Relaxed structures from a DFT study of these cases:
- bulk wurtzite GaN; stress-free
- bulk hcp Zr; stress-free
- a shorted capacitor of wurtzite GaN (0001) between Zr(0001) electrodes; 8 cation planes thick, hcp Zr strained to fit the film, single domain

They can include metastable forms, forms that only their symmetry keeps from distorting, and reference structures, such as a clean host or a free molecule. Many lattices were held, and may come from another functional. Learned potentials proposed many of the starting structures, and made any amorphous part.

A periodic stack of film and electrode (8 Ga, 8 N and 4 Zr atoms), relaxed in r2SCAN+rVV10 with its third lattice vector free:
20
Lattice="3.1813 0 0 -1.5906 2.7551 0 -1.9847 1.1412 30.4296" pbc="T T T"
N -0.12 0.079 1.905
Ga 1.471 0.998 2.553
N 1.464 1.005 4.493
Ga -1.719 2.843 5.149
N -1.722 2.836 7.085
Ga 1.459 0.999 7.739
N 1.463 0.993 9.677
Ga -1.718 2.829 10.333
N -1.714 2.822 12.27
Ga 1.467 0.985 12.925
N 1.472 0.983 14.862
Ga -1.708 2.82 15.547
Ga -1.727 2.817 18.031
Zr 1.411 0.995 20.323
N -0.165 1.914 21.597
Zr -1.74 2.828 22.903
Zr 1.08 1.195 25.614
N -0.497 2.114 26.924
Zr -2.075 3.032 28.213
Ga 1.085 1.213 30.398
